Relaxed crystal structures

Rb2KCrF6 (Fm-3m), relaxed in PBE:
{"group": "Fm-3m", "cell": {"a": 8.97}, "sites": [["Rb", "8c", 0.25, 0.25, 0.25], ["K", "4a", 0, 0, 0], ["Cr", "4b", 0.5, 0.5, 0.5], ["F", "24e", 0.2844, 0, 0]]}

RbGd2F7 (P4/mbm), relaxed in PBE:
{"group": "P4/mbm", "cell": {"a": 8.831, "c": 4.541}, "sites": [["Rb", "2b", 0, 0, 0.5], ["Gd", "4g", 0.1775, 0.6775, 0], ["F", "2d", 0, 0.5, 0], ["F", "4h", 0.1886, 0.6886, 0.5], ["F", "8i", 0.2067, 0.9386, 0]]}

RbGd2F7 (P-421m), relaxed in PBE:
{"group": "P-42_1m", "cell": {"a": 8.744, "c": 4.546}, "sites": [["Rb", "2b", 0, 0, 0.5], ["Gd", "4e", 0.1753, 0.6753, -0.0201], ["F", "2c", 0, 0.5, 0.8556], ["F", "4e", 0.1938, 0.6938, 0.4784], ["F", "8f", 0.2101, 0.9392, 0.9598]]}

RbFe2F6 (Imma), relaxed in PBE:
{"group": "Imma", "cell": {"a": 7.398, "b": 7.493, "c": 10.588}, "sites": [["Rb", "4e", 0, 0.25, 0.6284], ["Fe", "4a", 0, 0, 0], ["Fe", "4c", 0.25, 0.25, 0.25], ["F", "4e", 0, 0.25, 0.9288], ["F", "4e", 0, 0.25, 0.3181], ["F", "16j", 0.196, 0.0548, 0.1241]]}

RbGd2F7 (Fd-3m), relaxed in PBE:
{"group": "Fd-3m", "origin": 2, "cell": {"a": 11.283}, "sites": [["Rb", "8a", 0.125, 0.125, 0.125], ["Gd", "16d", 0.5, 0.5, 0.5], ["F", "8b", 0.375, 0.375, 0.375], ["F", "48f", 0.3975, 0.125, 0.125]]}
